Relaxed structures from a DFT study of the aqueous cleavage of the Si-Ge bond of SiH3-GeH3 (a cluster model of SiGe) by F⁻; 3 further explicit waters

They can include metastable forms and fragments. Learned potentials proposed many of the starting structures.

The reactants' complex (1 F, 1 Ge, 12 H, 3 O and 1 Si atoms, charge -1, singlet), relaxed in B3LYP-D4 in a continuum of water:
18
pbc="F F F"
Si -1.128 2.089 -0.483
Ge 0.462 0.754 -1.666
F 0.246 -1.588 1.586
O -2.057 -1.446 0.403
O 1.307 0.576 2.519
O 1.789 -2.676 -0.19
H -0.781 3.527 -0.633
H -1.137 1.759 0.965
H -2.493 1.878 -1.031
H 0.68 1.327 -3.082
H -0.022 -0.703 -1.816
H 1.82 0.741 -0.939
H -1.843 -1.337 -0.535
H -1.168 -1.49 0.855
H 0.642 1.27 2.401
H 0.877 -0.249 2.154
H 1.608 -2.18 -1.001
H 1.197 -2.253 0.494

The products' complex (1 F, 1 Ge, 12 H, 3 O and 1 Si atoms, charge -1, singlet), relaxed in B3LYP-D4 in a continuum of water:
18
pbc="F F F"
Si 0 1.69 0.783
Ge -0.648 -2.066 -1.011
F -0.166 1.095 2.528
O 0.261 2.225 -0.914
O -0.192 -1.526 3.026
O 1.785 0.705 -2.519
H -0.339 3.051 1.289
H -1.132 0.781 0.444
H 1.401 1.194 0.828
H 0.739 -1.574 -0.563
H -0.499 -3.401 -1.763
H -1.543 -2.278 0.224
H -1.291 -1.022 -1.939
H -0.536 2.561 -1.351
H 1.688 -0.198 -2.181
H -0.54 -1.932 2.217
H -0.187 -0.558 2.83
H 1.2 1.253 -1.928

An intermediate (1 F, 1 Ge, 12 H, 3 O and 1 Si atoms, charge -1, singlet), relaxed in B3LYP-D4 in a continuum of water:
18
pbc="F F F"
Si -1.031 -0.847 -0.825
Ge -2.257 -3.039 -0.899
F -0.107 0.809 -0.773
O -0.438 2.499 1.365
O 2.337 2.486 1.972
O 2.518 0.887 -0.26
H -2.288 -0.063 -0.694
H -0.424 -1.059 -2.165
H -0.271 -1.231 0.394
H -3.135 -3.393 0.353
H -1.373 -4.328 -1.042
H -3.284 -3.227 -2.07
H 0.497 2.576 1.654
H -0.387 1.902 0.589
H 2.494 1.916 1.179
H 2.782 3.323 1.77
H 2.806 -0.017 -0.061
H 1.56 0.806 -0.485

An intermediate (1 F, 1 Ge, 12 H, 3 O and 1 Si atoms, charge -1, singlet), relaxed in B3LYP-D4 in a continuum of water:
18
pbc="F F F"
Si -0.686 -1.643 0.512
Ge 2.664 -0.504 0.928
F -2.31 -1.721 0.147
O -3.188 0.521 -1.515
O -1.232 2.129 -0.38
O 1.285 1.614 -1.346
H -0.437 -2.949 1.151
H -0.07 -1.464 -0.814
H -0.61 -0.478 1.412
H 2.793 -0.394 2.521
H 3.801 -1.626 0.792
H 1.476 -1.607 1.018
H -2.485 1.096 -1.13
H -3.077 -0.323 -1.047
H -1.197 1.927 0.567
H -0.318 1.942 -0.711
H 1.812 2.426 -1.417
H 1.779 1.055 -0.688

An intermediate (1 F, 1 Ge, 12 H, 3 O and 1 Si atoms, charge -1, singlet), relaxed in B3LYP-D4 in a continuum of water:
18
pbc="F F F"
Si -0.428 -2.104 -1.125
Ge -0.914 2.453 0.689
F -1.759 -3.004 -1.701
O 1.391 1.396 -1.536
O 1.257 -1.063 -0.432
O 0.901 -0.472 2.19
H 0.269 -1.997 -2.424
H 0.018 -3.105 -0.133
H -1.209 -0.941 -0.65
H -2.467 2.109 0.503
H -0.793 1.599 2.052
H -1.181 3.827 1.468
H 0.706 1.822 -0.947
H 0.997 1.417 -2.423
H 1.353 -0.176 -0.876
H 1.172 -0.861 0.539
H 0.271 0.279 2.157
H 0.417 -1.177 2.648
